Relaxed crystal structures

Ag2HgSnTe2S2 (C2), relaxed in r2SCAN+rVV10:
{"group": "C2", "cell": {"a": 13.695, "b": 6.025, "c": 6.037, "beta": 115.1}, "sites": [["Ag", "4c", 0.247, 0, 0.3164], ["Hg", "2a", 0, 0.5451, 0], ["Sn", "2b", 0, 0.0584, 0.5], ["Te", "4c", 0.1405, 0.7852, 0.8666], ["S", "4c", 0.1143, 0.2687, 0.3588]]}

Ag2HgSnTe3S (Cm), relaxed in r2SCAN+rVV10:
{"group": "Cm", "cell": {"a": 8.739, "b": 8.94, "c": 7.628, "beta": 124.69}, "sites": [["Ag", "4b", 0, 0.219, 0], ["Hg", "2a", 0.5279, 0, 0.4713], ["Sn", "2a", 0.0243, 0, 0.4622], ["Te", "2a", 0.6351, 0, 0.1879], ["Te", "4b", 0.1214, 0.2446, 0.7298], ["S", "2a", 0.1451, 0, 0.2423]]}

Hg4TeS3 (Pmn21), relaxed in r2SCAN+rVV10:
{"group": "Pmn2_1", "cell": {"a": 8.534, "b": 7.395, "c": 7.014}, "sites": [["Hg", "2a", 0, 0.1493, 0], ["Hg", "2a", 0, 0.8071, 0.4663], ["Hg", "4b", 0.2368, 0.656, 0.9555], ["Te", "2a", 0, 0.1641, 0.5985], ["S", "2a", 0, 0.8191, 0.0993], ["S", "4b", 0.2459, 0.3345, 0.0929]]}

Hg4TeS3 (I-42m), relaxed in r2SCAN+rVV10:
{"group": "I-42m", "cell": {"a": 6.057, "c": 12.074}, "sites": [["Te", "2a", 0, 0, 0], ["S", "2b", 0, 0, 0.5], ["S", "4d", 0, 0.5, 0.25], ["Hg", "8i", 0.2667, 0.2667, 0.1321]]}

HgSnS3 (P21/m), relaxed in r2SCAN+rVV10:
{"group": "P2_1/m", "cell": {"a": 6.867, "b": 3.803, "c": 9.054, "beta": 93.84}, "sites": [["Hg", "2e", 0.1256, 0.25, 0.3111], ["Sn", "2e", 0.4033, 0.25, 0.8341], ["S", "2e", 0.104, 0.25, 0.6597], ["S", "2e", 0.4777, 0.25, 0.33], ["S", "2e", 0.7238, 0.25, -0.0019]]}
